Relaxed structures: P4/mmm SrNb4O6(001) on R-3m Bi(01-12)

5 cells of SrNb4O6(001) on 4 of Bi(01-12), with [2-10] along [2-1-10]; the film is strained by +3.0% and −2.8% in the plane and +0.1% along its normal. The learned potential PET-MAD placed the film on the substrate, for up to three pairs of terminations. DFT then relaxed up to 6 Å on each side of the interface, with the rest of the substrate held and the rest of the film rigid, and the same atoms of each slab alone.

The interface (32 Bi, 40 Nb, 60 O and 10 Sr atoms), relaxed in r2SCAN+rVV10:
142
Lattice="9.0474 0 0 0 9.5832 0 0 0 40.32" pbc="T T F"
Bi 2.253 0.256 6.737
Bi 6.777 0.256 6.737
Bi 4.514 3.027 6.674
Bi 9.038 3.027 6.674
Bi 2.253 5.047 6.737
Bi 6.777 5.047 6.737
Bi 4.514 7.819 6.674
Bi 9.038 7.819 6.674
Bi 2.254 0.551 9.787
Bi 6.778 0.551 9.787
Bi 4.516 2.61 9.75
Bi 9.04 2.61 9.75
Bi 2.254 5.342 9.787
Bi 6.778 5.342 9.787
Bi 4.516 7.401 9.75
Bi 9.04 7.401 9.75
Bi 2.245 0.23 13.13
Bi 4.552 2.902 13.094
Bi 0.017 2.964 13.084
Bi 2.317 4.984 13.119
Bi 6.785 5.013 13.097
Bi 0.022 7.691 13.111
Bi 4.543 7.768 13.116
Bi 6.842 0.2 13.195
Bi 2.259 0.548 16.192
Bi 4.574 2.501 16.221
Bi 0.064 2.695 16.234
Bi 2.316 5.309 16.222
Bi 6.741 5.331 16.209
Bi 0 7.33 16.214
Bi 4.546 7.425 16.178
Bi 6.929 0.556 16.315
Sr 2.326 7.413 19.341
O 6.727 3.101 19.416
Sr 4.3 3.876 19.445
O 3.115 0.335 19.461
Sr 0.621 1.347 19.459
O 1.41 5.013 19.501
Sr 7.923 5.349 19.513
O 4.745 6.564 19.477
O 0.024 8.492 19.47
Sr 5.737 9.178 19.484
O 7.726 0.761 21.107
O 2.378 2.666 21.116
O 6.888 7.434 21.105
O 5.062 1.677 21.166
Nb 6.891 2.598 21.211
Nb 3.257 0.725 21.309
O 8.734 3.54 21.256
Nb 1.499 4.5 21.308
Nb 5.079 6.474 21.347
Nb 8.696 8.345 21.314
O 5.981 4.671 21.406
O 3.296 5.465 21.528
O 4.176 8.444 21.514
O 0.5 6.535 21.553
O 1.428 9.408 21.605
O 6.842 2.688 23.2
O 3.308 0.944 23.266
O 1.394 4.5 23.262
O 5.149 6.616 23.29
Sr 2.367 7.434 23.29
O 8.472 8.581 23.252
Sr 0.518 1.661 23.364
Sr 4.183 3.586 23.356
Sr 7.78 5.466 23.353
Sr 5.936 9.358 23.391
O 7.762 0.79 25.174
O 5.046 1.747 25.177
O 2.333 2.707 25.174
O 8.665 3.664 25.177
O 5.952 4.623 25.174
O 3.237 5.58 25.177
O 0.524 6.54 25.174
O 6.856 7.497 25.177
O 4.143 8.456 25.174
O 1.427 9.414 25.177
Nb 3.236 0.789 25.349
Nb 6.855 2.706 25.349
Nb 1.427 4.623 25.349
Nb 5.046 6.539 25.349
Nb 8.665 8.456 25.349
Nb 7.761 0.79 27.299
Nb 5.046 1.751 27.303
Nb 2.333 2.706 27.299
Nb 8.665 3.667 27.303
Nb 5.952 4.623 27.299
Nb 3.236 5.584 27.303
Nb 0.523 6.54 27.299
Nb 6.855 7.501 27.303
Nb 4.142 8.456 27.299
Nb 1.427 9.417 27.303
O 0.522 1.748 27.388
O 4.141 3.664 27.388
O 7.76 5.581 27.388
O 2.332 7.498 27.388
O 5.951 9.414 27.388
Nb 3.236 0.789 29.432
O 7.763 0.789 29.432
O 5.045 1.75 29.432
O 2.334 2.706 29.432
Nb 6.855 2.705 29.432
O 8.664 3.667 29.432
Nb 1.427 4.622 29.432
O 5.953 4.623 29.432
O 3.236 5.583 29.432
O 0.525 6.539 29.432
Nb 5.046 6.538 29.432
O 6.855 7.5 29.432
O 4.144 8.456 29.432
Nb 8.665 8.455 29.432
O 1.426 9.416 29.432
O 0.522 1.747 31.455
O 4.141 3.664 31.455
O 7.76 5.58 31.455
O 2.331 7.497 31.455
O 5.95 9.414 31.455
Nb 7.764 0.784 31.637
Nb 5.045 1.749 31.623
Nb 2.335 2.7 31.637
Nb 8.664 3.666 31.623
Nb 5.954 4.617 31.637
Nb 3.235 5.583 31.623
Nb 0.526 6.534 31.637
Nb 6.854 7.499 31.623
Nb 4.145 8.45 31.637
Nb 1.426 9.416 31.623
Nb 3.237 0.796 33.54
Nb 6.856 2.712 33.54
Nb 1.427 4.629 33.54
Nb 5.046 6.546 33.54
Nb 8.665 8.462 33.54
O 7.763 0.794 33.657
O 5.043 1.752 33.676
O 2.335 2.711 33.657
O 8.662 3.669 33.676
O 5.954 4.628 33.657
O 3.233 5.585 33.676
O 0.525 6.544 33.657
O 6.852 7.502 33.676
O 4.144 8.461 33.657
O 1.424 9.419 33.676

The strained slab of P4/mmm SrNb4O6(001) alone (40 Nb, 60 O and 10 Sr atoms), relaxed in r2SCAN+rVV10:
110
Lattice="9.0474 0 0 0 9.5832 0 0 0 28" pbc="T T F"
O 3.379 0.382 6.861
O 6.987 3.111 6.901
O 1.077 4.613 6.908
O 5.265 6.497 6.913
O 8.722 8.087 6.928
Sr 0.404 2.136 7.079
Sr 4.34 3.875 7.137
Sr 5.8 9.263 7.14
Sr 7.764 5.662 7.155
Sr 2.23 7.672 7.162
O 7.717 0.823 8.568
O 5.038 1.806 8.611
O 2.387 2.751 8.551
O 3.212 5.644 8.614
Nb 3.194 0.894 8.712
O 1.366 9.554 8.712
Nb 6.838 2.743 8.804
Nb 1.422 4.71 8.807
Nb 5.025 6.595 8.846
Nb 8.624 8.565 8.786
O 6.815 7.58 8.924
O 4.11 8.414 8.891
O 8.675 3.665 9.021
O 5.932 4.637 8.953
O 0.546 6.543 9.004
O 3.25 0.847 10.664
O 6.798 2.567 10.733
O 1.606 4.518 10.726
O 8.679 8.584 10.725
O 4.974 6.475 10.765
Sr 7.752 5.611 10.938
Sr 0.525 1.788 10.99
Sr 4.162 3.694 11.014
Sr 2.328 7.539 10.981
Sr 5.937 9.446 10.994
O 7.769 0.792 12.669
O 5.053 1.749 12.672
O 2.34 2.709 12.669
O 8.672 3.666 12.672
O 5.959 4.625 12.669
O 3.244 5.583 12.672
O 0.531 6.542 12.669
O 6.863 7.499 12.672
O 4.149 8.459 12.669
O 1.434 9.416 12.672
Nb 3.243 0.791 12.844
Nb 6.862 2.708 12.844
Nb 1.434 4.625 12.844
Nb 5.053 6.541 12.844
Nb 8.672 8.458 12.844
Nb 7.768 0.792 14.794
Nb 5.053 1.753 14.798
Nb 2.34 2.708 14.794
Nb 8.671 3.669 14.798
Nb 5.958 4.625 14.794
Nb 3.243 5.586 14.798
Nb 0.53 6.542 14.794
Nb 6.862 7.503 14.798
Nb 4.149 8.458 14.794
Nb 1.433 9.419 14.798
O 0.529 1.75 14.883
O 4.148 3.666 14.883
O 7.767 5.583 14.883
O 2.338 7.5 14.883
O 5.957 9.416 14.883
Nb 3.243 0.791 16.927
O 7.769 0.791 16.927
O 5.052 1.752 16.927
O 2.341 2.708 16.927
Nb 6.862 2.707 16.927
O 8.671 3.669 16.927
Nb 1.434 4.624 16.927
O 5.96 4.625 16.927
O 3.243 5.585 16.927
O 0.531 6.541 16.927
Nb 5.053 6.541 16.927
O 6.861 7.502 16.927
O 4.151 8.458 16.927
Nb 8.672 8.457 16.927
O 1.433 9.419 16.927
O 0.528 1.749 18.95
O 4.147 3.666 18.95
O 7.766 5.582 18.95
O 2.338 7.499 18.95
O 5.957 9.416 18.95
Nb 7.77 0.786 19.133
Nb 5.052 1.751 19.118
Nb 2.342 2.702 19.133
Nb 8.671 3.668 19.118
Nb 5.961 4.619 19.133
Nb 3.242 5.585 19.118
Nb 0.532 6.536 19.133
Nb 6.861 7.501 19.118
Nb 4.151 8.452 19.133
Nb 1.433 9.418 19.118
Nb 3.244 0.798 21.035
Nb 6.863 2.714 21.035
Nb 1.434 4.631 21.035
Nb 5.053 6.548 21.035
Nb 8.672 8.464 21.035
O 7.77 0.796 21.152
O 5.05 1.754 21.171
O 2.341 2.713 21.152
O 8.669 3.671 21.171
O 5.96 4.63 21.152
O 3.24 5.588 21.171
O 0.532 6.546 21.152
O 6.859 7.504 21.171
O 4.151 8.463 21.152
O 1.431 9.421 21.171

The interface (32 Bi, 40 Nb, 60 O and 10 Sr atoms), relaxed in r2SCAN+rVV10:
142
Lattice="9.0474 0 0 0 9.5832 0 0 0 40.32" pbc="T T F"
Bi 2.253 0.256 6.729
Bi 6.777 0.256 6.729
Bi 4.514 3.027 6.667
Bi 9.038 3.027 6.667
Bi 2.253 5.047 6.729
Bi 6.777 5.047 6.729
Bi 4.514 7.819 6.667
Bi 9.038 7.819 6.667
Bi 4.516 2.61 9.743
Bi 9.04 2.61 9.743
Bi 4.516 7.401 9.743
Bi 9.04 7.401 9.743
Bi 2.254 0.551 9.78
Bi 6.778 0.551 9.78
Bi 2.254 5.342 9.78
Bi 6.778 5.342 9.78
Bi 2.338 0.217 13.117
Bi 0.014 2.892 13.145
Bi 0.135 7.693 13.107
Bi 4.542 7.691 13.075
Bi 6.858 0.109 13.175
Bi 4.652 2.906 13.177
Bi 2.337 4.9 13.172
Bi 6.856 5.024 13.193
Bi 0.035 2.543 16.202
Bi 2.357 5.202 16.223
Bi 6.878 5.375 16.248
Bi 0.171 7.331 16.183
Bi 4.524 7.334 16.249
Bi 6.901 0.4 16.26
Bi 2.365 0.589 16.311
Bi 4.719 2.54 16.281
O 0.055 0.304 19.268
Nb 1.87 1.228 19.311
O 6.38 1.274 19.304
O 3.662 2.21 19.303
O 0.973 3.183 19.289
Nb 5.46 3.178 19.313
O 7.292 4.121 19.275
Nb 0.054 5.097 19.311
O 4.577 5.086 19.283
O 1.865 6.065 19.287
Nb 3.696 7.006 19.31
O 8.19 7.016 19.288
O 5.497 7.979 19.289
O 2.779 8.908 19.301
Nb 7.286 8.957 19.308
Nb 0.058 0.298 21.32
Nb 6.393 1.258 21.304
Nb 3.678 2.216 21.335
Nb 0.959 3.19 21.286
Nb 7.306 4.139 21.313
Nb 4.584 5.091 21.298
Nb 1.862 6.046 21.319
Nb 8.205 7.003 21.285
Nb 5.491 7.969 21.327
Nb 2.774 8.925 21.305
O 4.584 0.3 21.465
O 8.203 2.218 21.453
O 2.775 4.134 21.46
O 6.393 6.05 21.455
O 0.964 7.966 21.456
O 0.06 0.301 23.482
Nb 1.869 1.259 23.487
O 6.395 1.259 23.491
O 3.678 2.218 23.489
O 0.966 3.173 23.488
Nb 5.488 3.177 23.485
O 7.298 4.132 23.482
Nb 0.061 5.087 23.478
O 4.585 5.093 23.487
O 1.87 6.051 23.486
Nb 3.68 7.008 23.485
O 8.204 7.006 23.487
O 5.49 7.966 23.486
O 2.774 8.923 23.491
Nb 7.301 8.924 23.485
O 4.585 0.298 25.52
O 8.204 2.215 25.52
O 2.776 4.131 25.52
O 6.395 6.048 25.52
O 0.966 7.965 25.52
Nb 0.061 0.301 25.602
Nb 6.395 1.259 25.604
Nb 3.68 2.218 25.602
Nb 0.967 3.175 25.604
Nb 7.299 4.135 25.602
Nb 4.586 5.092 25.604
Nb 1.871 6.051 25.602
Nb 8.205 7.008 25.604
Nb 5.49 7.968 25.602
Nb 2.776 8.925 25.604
Nb 1.871 1.257 27.556
Nb 5.49 3.174 27.556
Nb 0.062 5.09 27.556
Nb 3.681 7.007 27.556
Nb 7.3 8.924 27.556
O 0.06 0.301 27.727
O 6.397 1.258 27.73
O 3.679 2.218 27.727
O 0.969 3.175 27.73
O 7.298 4.135 27.727
O 4.588 5.091 27.73
O 1.87 6.051 27.727
O 8.207 7.008 27.73
O 5.489 7.968 27.727
O 2.778 8.925 27.73
Sr 4.593 0.313 29.445
Sr 8.212 2.23 29.445
Sr 2.784 4.146 29.445
Sr 6.403 6.063 29.445
Sr 0.974 7.98 29.445
O 1.861 1.241 29.669
O 5.48 3.157 29.669
O 0.051 5.074 29.669
O 3.67 6.991 29.669
O 7.289 8.907 29.669
O 0.053 0.3 31.622
Nb 1.869 1.258 31.621
O 6.395 1.254 31.621
O 3.672 2.217 31.622
O 0.966 3.171 31.621
Nb 5.488 3.175 31.621
O 7.291 4.133 31.622
Nb 0.059 5.091 31.621
O 4.585 5.087 31.621
O 1.863 6.05 31.622
Nb 3.678 7.008 31.621
O 8.204 7.004 31.621
O 5.482 7.966 31.622
O 2.776 8.921 31.621
Nb 7.297 8.925 31.621
Sr 4.59 0.315 33.213
Sr 8.209 2.231 33.213
Sr 2.781 4.148 33.213
Sr 6.399 6.064 33.213
Sr 0.971 7.981 33.213
O 1.857 1.226 33.562
O 5.476 3.142 33.562
O 0.047 5.059 33.562
O 3.666 6.976 33.562
O 7.285 8.892 33.562

The strained slab of P4/mmm SrNb4O6(001) alone (40 Nb, 60 O and 10 Sr atoms), relaxed in r2SCAN+rVV10:
110
Lattice="9.0474 0 0 0 9.5832 0 0 0 28" pbc="T T F"
O 0.088 0.284 6.875
O 6.421 1.243 6.888
O 3.707 2.201 6.875
O 0.994 3.16 6.888
O 7.326 4.117 6.875
O 4.612 5.076 6.888
O 1.898 6.034 6.875
O 8.232 6.993 6.888
O 5.516 7.951 6.875
O 2.802 8.909 6.888
Nb 1.898 1.242 6.986
Nb 5.517 3.159 6.986
Nb 0.088 5.075 6.986
Nb 3.707 6.992 6.986
Nb 7.326 8.909 6.986
Nb 0.088 0.284 8.919
Nb 6.422 1.242 8.904
Nb 3.707 2.201 8.919
Nb 0.993 3.159 8.904
Nb 7.327 4.118 8.919
Nb 4.612 5.076 8.904
Nb 1.898 6.034 8.919
Nb 8.231 6.992 8.904
Nb 5.517 7.951 8.919
Nb 2.803 8.909 8.904
O 4.612 0.284 9.065
O 8.231 2.201 9.065
O 2.802 4.117 9.065
O 6.421 6.034 9.065
O 0.993 7.951 9.065
O 0.088 0.284 11.086
Nb 1.898 1.242 11.1
O 6.421 1.242 11.092
O 3.707 2.201 11.086
O 0.993 3.159 11.091
Nb 5.516 3.159 11.1
O 7.326 4.117 11.086
Nb 0.088 5.076 11.099
O 4.612 5.076 11.091
O 1.897 6.034 11.086
Nb 3.707 6.992 11.1
O 8.231 6.992 11.091
O 5.516 7.951 11.086
O 2.802 8.909 11.091
Nb 7.326 8.909 11.099
O 4.612 0.283 13.124
O 8.231 2.2 13.124
O 2.802 4.116 13.124
O 6.421 6.033 13.124
O 0.993 7.949 13.124
Nb 0.088 0.286 13.207
Nb 6.422 1.243 13.209
Nb 3.707 2.203 13.207
Nb 0.993 3.16 13.209
Nb 7.326 4.119 13.207
Nb 4.612 5.077 13.209
Nb 1.897 6.036 13.207
Nb 8.231 6.993 13.209
Nb 5.516 7.953 13.207
Nb 2.803 8.91 13.209
Nb 1.898 1.242 15.16
Nb 5.517 3.158 15.16
Nb 0.089 5.075 15.16
Nb 3.708 6.992 15.16
Nb 7.327 8.908 15.16
O 0.087 0.286 15.331
O 6.424 1.243 15.335
O 3.706 2.203 15.331
O 0.995 3.159 15.335
O 7.325 4.12 15.331
O 4.614 5.076 15.335
O 1.897 6.036 15.331
O 8.233 6.993 15.335
O 5.516 7.953 15.331
O 2.805 8.909 15.335
Sr 4.62 0.298 17.049
Sr 8.239 2.215 17.049
Sr 2.81 4.131 17.049
Sr 6.429 6.048 17.049
Sr 1.001 7.965 17.049
O 1.887 1.226 17.274
O 5.506 3.142 17.274
O 0.078 5.059 17.274
O 3.697 6.975 17.274
O 7.316 8.892 17.274
O 0.08 0.285 19.226
Nb 1.895 1.243 19.225
O 6.421 1.239 19.226
O 3.699 2.201 19.226
O 0.993 3.155 19.226
Nb 5.514 3.16 19.225
O 7.318 4.118 19.226
Nb 0.086 5.076 19.225
O 4.612 5.072 19.226
O 1.89 6.035 19.226
Nb 3.705 6.993 19.225
O 8.231 6.989 19.226
O 5.508 7.951 19.226
O 2.802 8.905 19.226
Nb 7.324 8.91 19.225
Sr 4.617 0.299 20.818
Sr 8.236 2.216 20.818
Sr 2.807 4.133 20.818
Sr 6.426 6.049 20.818
Sr 0.998 7.966 20.818
O 1.883 1.211 21.166
O 5.502 3.127 21.166
O 0.074 5.044 21.166
O 3.693 6.961 21.166
O 7.312 8.877 21.166
